Relaxed point defects in Ge4Se3S (R-3m)

Each is one defect in a periodic cell, named by the atoms that it adds and removes. Nearby atoms may have rearranged, and its site needn't be the most stable one. Unless it was free, the lattice is the bulk crystal's, which may come from another functional.

One interstitial Ge atom (Ge33S8Se24, charge +2), relaxed in r2SCAN+rVV10:
65
Lattice="-7.4375 -4.294 7.7245 0 8.588 7.7245 -7.4375 4.294 -7.7245" pbc="T T T"
S -7.449 4.339 -5.564
Se -9.314 3.192 -2.366
Se -5.587 3.168 -2.421
Se -7.459 6.406 -2.404
Ge -3.719 2.107 -1.087
Ge -5.546 5.318 -1.093
Ge -11.156 2.089 -1.001
Ge -7.437 2.083 -1.014
Ge -9.269 5.322 -1.018
Ge -7.363 8.457 -0.947
Ge -3.722 4.345 0.712
Ge -5.609 1.024 0.941
Ge -1.839 1.022 0.944
Ge -7.515 4.424 0.939
Ge -13.039 1.12 0.958
Ge -9.283 1.121 0.962
Ge -11.161 4.386 0.979
Ge -5.613 7.562 1.013
Ge -7.443 10.799 1.006
Ge -9.333 7.565 1.087
S -3.719 6.341 2.132
S -7.431 0.045 2.161
Se -5.587 3.267 2.172
Se -1.854 3.267 2.176
S -11.159 6.467 2.238
Se -11.16 0.064 2.331
Se -13.041 3.276 2.312
Se -9.278 3.277 2.316
Se -3.722 0.078 2.365
Se -7.423 6.476 2.397
Se -9.293 9.717 2.413
Se -5.566 9.69 2.36
Ge -3.718 4.299 3.854
Se -9.292 -1.125 5.301
Se -7.417 2.114 5.318
Se -5.563 -1.103 5.359
Se -13.038 5.309 5.401
Se -9.276 5.31 5.404
Se -11.157 8.525 5.387
Se -3.719 8.509 5.351
S -11.158 2.122 5.478
Se -5.587 5.321 5.542
Se -1.855 5.32 5.546
S -3.721 2.243 5.587
S -7.43 8.543 5.556
Ge -9.326 1.026 6.628
Ge -7.436 -2.21 6.709
Ge -5.606 1.027 6.707
Ge -11.156 4.201 6.74
Ge -7.51 4.164 6.778
Ge -13.033 7.466 6.754
Ge -9.278 7.466 6.756
Ge -5.603 7.565 6.774
Ge -1.833 7.565 6.776
Ge -3.719 4.243 7.003
Ge -7.368 0.129 8.661
Ge -9.27 3.269 8.734
Ge -11.16 6.5 8.719
Ge -7.444 6.506 8.731
Ge -5.552 3.271 8.813
Ge -3.724 6.481 8.803
Se -7.46 2.18 10.12
Se -9.316 5.398 10.082
Se -5.588 5.422 10.14
S -7.448 4.249 13.281

One interstitial Ge atom (Ge33S8Se24, charge +1, atomic moments summing to 0.5 μB), relaxed in r2SCAN+rVV10:
65
Lattice="-7.4375 -4.294 7.7245 0 8.588 7.7245 -7.4375 4.294 -7.7245" pbc="T T T"
S -7.442 4.339 -5.57
Se -9.311 3.207 -2.361
Se -5.582 3.17 -2.41
Se -7.437 6.413 -2.392
Ge -3.716 2.109 -1.078
Ge -5.547 5.335 -1.078
Ge -11.156 2.111 -1.004
Ge -7.439 2.095 -1.012
Ge -9.26 5.354 -1.008
Ge -7.347 8.485 -0.947
Ge -3.72 4.351 0.728
Ge -5.607 1.033 0.944
Ge -1.84 1.033 0.946
Ge -7.531 4.396 0.938
Ge -13.035 1.113 0.957
Ge -9.286 1.112 0.959
Ge -11.159 4.374 0.967
Ge -5.623 7.529 1
Ge -7.44 10.786 1.005
Ge -9.332 7.547 1.069
S -3.721 6.346 2.13
S -7.438 0.046 2.156
Se -5.58 3.278 2.182
Se -1.86 3.279 2.186
S -11.16 6.462 2.22
Se -11.16 0.054 2.327
Se -13.017 3.272 2.313
Se -9.298 3.272 2.316
Se -3.721 0.08 2.365
Se -7.444 6.467 2.385
Se -9.297 9.712 2.402
Se -5.568 9.675 2.354
Ge -3.72 4.3 3.856
Se -9.293 -1.121 5.312
Se -7.436 2.125 5.338
Se -5.566 -1.087 5.367
Se -13.017 5.315 5.4
Se -9.3 5.316 5.405
Se -11.158 8.535 5.39
Se -3.72 8.509 5.352
S -11.157 2.129 5.496
Se -5.581 5.309 5.53
Se -1.863 5.31 5.536
S -3.72 2.239 5.59
S -7.438 8.543 5.562
Ge -9.325 1.045 6.645
Ge -7.434 -2.197 6.712
Ge -5.617 1.058 6.727
Ge -11.158 4.214 6.752
Ge -7.531 4.198 6.785
Ge -13.031 7.475 6.757
Ge -9.283 7.475 6.759
Ge -5.602 7.555 6.77
Ge -1.835 7.556 6.773
Ge -3.722 4.237 6.989
Ge -7.348 0.095 8.655
Ge -9.259 3.237 8.715
Ge -11.161 6.479 8.722
Ge -7.446 6.492 8.73
Ge -5.556 3.25 8.795
Ge -3.724 6.481 8.794
Se -7.442 2.168 10.103
Se -9.314 5.381 10.074
Se -5.585 5.416 10.129
S -7.441 4.248 13.286

Ge in place of one S atom (Ge33S7Se24, charge -2), relaxed in r2SCAN+rVV10:
64
Lattice="-7.4375 -4.294 7.7245 0 8.588 7.7245 -7.4375 4.294 -7.7245" pbc="T T T"
Ge -7.436 4.347 -5.101
Se -9.348 3.157 -2.35
Se -5.527 3.158 -2.355
Se -7.435 6.426 -2.373
Ge -7.434 2.105 -1.05
Ge -9.301 5.312 -1.047
Ge -5.567 5.309 -1.05
Ge -11.266 2.04 -0.882
Ge -3.601 2.039 -0.878
Ge -7.435 8.573 -0.927
Ge -9.266 1.114 0.89
Ge -5.611 1.112 0.889
Ge -11.168 4.376 0.918
Ge -7.437 4.357 0.893
Ge -3.71 4.376 0.918
Ge -9.336 7.567 0.926
Ge -5.542 7.566 0.926
Ge -13.138 1.047 1.094
Ge -1.739 1.047 1.097
Ge -7.437 10.921 1.093
S -7.437 0.04 2.095
S -11.153 6.486 2.119
S -3.721 6.488 2.118
Se -11.076 0.049 2.305
Se -3.8 0.048 2.309
Se -12.979 3.328 2.31
Se -9.273 3.271 2.257
Se -5.6 3.27 2.255
Se -1.895 3.329 2.313
Se -7.437 6.479 2.265
Se -9.341 9.654 2.318
Se -5.534 9.655 2.318
Se -9.274 -1.132 5.414
Se -5.596 -1.132 5.413
Se -7.434 2.101 5.359
Se -13.03 5.339 5.409
Se -9.29 5.339 5.363
Se -5.58 5.338 5.363
Se -1.842 5.339 5.411
Se -11.2 8.529 5.426
Se -3.67 8.528 5.43
S -11.127 2.115 5.518
S -3.743 2.116 5.519
S -7.436 8.541 5.524
Ge -9.32 1.035 6.727
Ge -5.546 1.035 6.728
Ge -11.166 4.215 6.724
Ge -3.701 4.215 6.726
Ge -7.434 4.251 6.705
Ge -9.284 7.503 6.725
Ge -5.586 7.503 6.725
Ge -7.433 -2.238 6.828
Ge -13.074 7.459 6.839
Ge -1.795 7.457 6.843
Ge -7.439 0.055 8.705
Ge -9.312 3.266 8.667
Ge -5.565 3.266 8.669
Ge -11.151 6.499 8.703
Ge -7.439 6.507 8.651
Ge -3.727 6.501 8.705
Se -7.437 2.211 10.042
Se -9.284 5.403 10.036
Se -5.593 5.403 10.038
S -7.437 4.245 13.351

Ge in place of one S atom (Ge33S7Se24, charge -1, atomic moments summing to 0.6 μB), relaxed in r2SCAN+rVV10:
64
Lattice="-7.4375 -4.294 7.7245 0 8.588 7.7245 -7.4375 4.294 -7.7245" pbc="T T T"
Ge -7.438 4.354 -5.101
Se -9.344 3.149 -2.364
Se -5.529 3.151 -2.367
Se -7.436 6.409 -2.393
Ge -7.432 2.074 -1.052
Ge -9.306 5.3 -1.051
Ge -5.563 5.298 -1.052
Ge -7.435 8.536 -0.974
Ge -11.244 2.033 -0.923
Ge -3.624 2.032 -0.919
Ge -9.262 1.13 0.898
Ge -5.613 1.131 0.897
Ge -11.161 4.387 0.928
Ge -7.438 4.366 0.911
Ge -3.715 4.387 0.928
Ge -9.33 7.578 0.934
Ge -5.547 7.578 0.935
Ge -13.11 1.07 1.145
Ge -1.765 1.069 1.145
Ge -7.438 10.933 1.117
S -7.437 0.059 2.094
S -11.145 6.486 2.12
S -3.728 6.486 2.12
Se -11.07 0.062 2.323
Se -3.805 0.062 2.323
Se -12.973 3.34 2.322
Se -9.275 3.276 2.269
Se -5.599 3.277 2.266
Se -1.901 3.34 2.324
Se -7.437 6.484 2.274
Se -9.331 9.658 2.325
Se -5.544 9.658 2.327
Se -7.434 2.102 5.349
Se -9.271 -1.138 5.403
Se -5.598 -1.137 5.403
Se -13.027 5.343 5.397
Se -9.29 5.337 5.359
Se -5.58 5.337 5.358
Se -1.845 5.342 5.399
Se -11.195 8.517 5.413
Se -3.676 8.516 5.415
S -11.141 2.108 5.511
S -3.73 2.11 5.511
S -7.436 8.53 5.523
Ge -9.317 1.02 6.717
Ge -5.549 1.021 6.718
Ge -11.169 4.206 6.714
Ge -7.434 4.241 6.698
Ge -3.699 4.206 6.715
Ge -9.289 7.488 6.72
Ge -5.58 7.489 6.719
Ge -7.434 -2.251 6.837
Ge -13.082 7.448 6.832
Ge -1.788 7.447 6.834
Ge -7.438 0.064 8.712
Ge -9.313 3.274 8.672
Ge -5.564 3.274 8.674
Ge -11.15 6.515 8.714
Ge -7.439 6.519 8.659
Ge -3.728 6.515 8.714
Se -7.437 2.21 10.046
Se -9.288 5.406 10.041
Se -5.588 5.406 10.043
S -7.436 4.242 13.351

Ge in place of one Se atom (Ge33S8Se23, charge -2), loosely relaxed in r2SCAN+rVV10:
64
Lattice="-7.4375 -4.294 7.7245 0 8.588 7.7245 -7.4375 4.294 -7.7245" pbc="T T T"
S -7.463 4.315 -5.575
Se -5.564 3.176 -2.373
Se -7.459 6.368 -2.354
Se -9.335 3.176 -2.311
Ge -7.416 8.504 -1.054
Ge -7.44 2.106 -0.996
Ge -3.702 2.114 -1.007
Ge -5.547 5.361 -1.03
Ge -11.187 2.077 -0.922
Ge -9.432 5.27 -0.865
Ge -5.594 1.117 0.932
Ge -7.435 4.348 0.919
Ge -3.717 4.362 0.912
Ge -9.334 7.564 0.928
Ge -5.555 7.567 0.903
Ge -7.45 10.829 0.944
Ge -9.276 1.121 0.964
Ge -1.833 1.118 0.975
Ge -13.029 1.277 1.069
Ge -11.286 4.278 1.077
S -7.417 0.035 2.128
S -11.132 6.528 2.142
S -3.729 6.488 2.094
Se -11.124 0.034 2.324
Se -3.738 0.047 2.319
Se -9.238 3.25 2.313
Se -5.582 3.267 2.288
Se -1.899 3.254 2.318
Se -7.423 6.498 2.27
Se -9.303 9.712 2.31
Se -5.568 9.7 2.288
Ge -13.011 3.276 2.621
Se -9.263 5.335 5.347
Se -9.254 -1.127 5.413
Se -5.57 -1.123 5.427
Se -7.408 2.08 5.403
Se -13.016 5.347 5.353
Se -5.583 5.333 5.363
Se -1.87 5.331 5.354
Se -11.164 8.547 5.403
Se -3.713 8.547 5.372
S -11.121 2.096 5.571
S -3.737 2.1 5.586
S -7.436 8.56 5.552
Ge -11.166 4.202 6.69
Ge -7.438 4.236 6.719
Ge -3.708 4.22 6.734
Ge -9.285 7.468 6.731
Ge -5.597 7.488 6.727
Ge -1.818 7.467 6.734
Ge -7.398 -2.242 6.812
Ge -5.554 1.017 6.81
Ge -13.034 7.515 6.806
Ge -9.178 0.963 6.861
Ge -5.552 3.25 8.704
Ge -9.307 3.266 8.653
Ge -11.144 6.52 8.682
Ge -7.432 6.515 8.671
Ge -3.724 6.503 8.69
Ge -7.303 -0.021 8.824
Se -7.462 2.241 10.043
Se -9.301 5.413 10.029
Se -5.573 5.424 10.047
S -7.429 4.256 13.305

Ge in place of one Se atom (Ge33S8Se23, charge -1, atomic moments summing to 0.7 μB), relaxed in r2SCAN+rVV10:
64
Lattice="-7.4375 -4.294 7.7245 0 8.588 7.7245 -7.4375 4.294 -7.7245" pbc="T T T"
S -7.455 4.32 -5.561
Se -5.564 3.171 -2.371
Se -7.465 6.366 -2.362
Se -9.33 3.167 -2.318
Ge -7.424 8.496 -1.054
Ge -7.443 2.089 -1.002
Ge -3.7 2.103 -1.012
Ge -5.547 5.336 -1.032
Ge -11.192 2.061 -0.931
Ge -9.413 5.264 -0.897
Ge -5.595 1.127 0.945
Ge -7.432 4.369 0.934
Ge -3.724 4.385 0.921
Ge -9.326 7.567 0.938
Ge -5.555 7.576 0.914
Ge -7.444 10.851 0.949
Ge -9.273 1.131 0.977
Ge -1.837 1.131 0.986
Ge -13.031 1.282 1.091
Ge -11.26 4.309 1.125
S -7.422 0.037 2.143
S -3.73 6.5 2.107
S -11.128 6.541 2.157
Se -11.131 0.03 2.332
Se -3.732 0.045 2.327
Se -9.236 3.267 2.326
Se -5.58 3.282 2.291
Se -1.911 3.27 2.332
Se -7.422 6.511 2.284
Se -9.295 9.709 2.299
Se -5.57 9.703 2.286
Ge -13.015 3.285 2.62
Se -13.015 5.32 5.337
Se -9.277 5.325 5.347
Se -1.86 5.329 5.349
Se -9.261 -1.132 5.408
Se -5.568 -1.126 5.427
Se -7.408 2.074 5.394
Se -5.579 5.326 5.361
Se -11.158 8.548 5.382
Se -3.713 8.548 5.361
S -7.435 8.56 5.54
S -11.122 2.081 5.556
S -3.733 2.091 5.573
Ge -11.157 4.179 6.687
Ge -7.436 4.218 6.711
Ge -3.709 4.201 6.725
Ge -9.288 7.463 6.719
Ge -5.594 7.48 6.716
Ge -1.82 7.465 6.723
Ge -7.39 -2.259 6.805
Ge -9.193 0.956 6.837
Ge -5.552 1.004 6.815
Ge -13.029 7.477 6.755
Ge -9.311 3.272 8.664
Ge -5.552 3.259 8.705
Ge -11.149 6.533 8.681
Ge -7.434 6.527 8.674
Ge -3.722 6.512 8.69
Ge -7.334 0.002 8.874
Se -9.309 5.413 10.021
Se -5.571 5.419 10.042
Se -7.467 2.259 10.058
S -7.431 4.257 13.285
